Relaxed point defects in AlFe2Ni3 (C2/m)

Each is one defect in a periodic cell, named by the atoms that it adds and removes. Nearby atoms may have rearranged, and its site needn't be the most stable one. Unless it was free, the lattice is the bulk crystal's, which may come from another functional.

One interstitial H atom (Al6Fe12HNi18, net moment 41.8 μB), relaxed in r2SCAN with the lattice free:
37
Lattice="-5.4228 5.3994 0.0134 5.4228 5.3994 -0.0134 7.2469 0 -7.0416" pbc="T T T"
Fe 3.692 3.603 -7.021
Al 7.25 3.602 -7.034
Al 1.828 5.4 -7.026
Fe 9.119 5.4 -6.957
Fe 3.692 7.198 -7.021
Al 7.25 7.198 -7.034
Ni 7.245 1.806 -5.328
Ni 5.44 3.605 -5.281
Ni 0.018 5.4 -5.268
Ni 7.237 5.4 -5.315
Ni 5.44 7.196 -5.281
Ni 7.245 8.995 -5.328
Ni 3.636 1.806 -5.235
Ni 3.644 5.4 -5.248
Ni 3.636 8.995 -5.235
Fe 1.761 5.4 -3.606
Fe 0.065 3.593 -3.512
Al 3.631 3.602 -3.529
Fe 7.189 3.603 -3.542
Al -1.793 5.4 -3.51
Fe 5.491 5.4 -3.509
Fe 0.065 7.207 -3.512
Al 3.631 7.198 -3.529
Fe 7.189 7.198 -3.542
Ni 3.622 1.803 -1.806
Ni 1.817 3.59 -1.761
H 1.817 5.4 -1.761
Ni 3.631 5.4 -1.804
Ni 1.817 7.21 -1.761
Ni 3.622 8.997 -1.806
Ni 0.012 1.803 -1.715
Ni -3.606 5.4 -1.747
Ni 0.003 5.4 -1.717
Ni 0.012 8.997 -1.715
Fe 3.569 3.593 -0.009
Fe -1.857 5.4 -0.012
Fe 3.569 7.207 -0.009
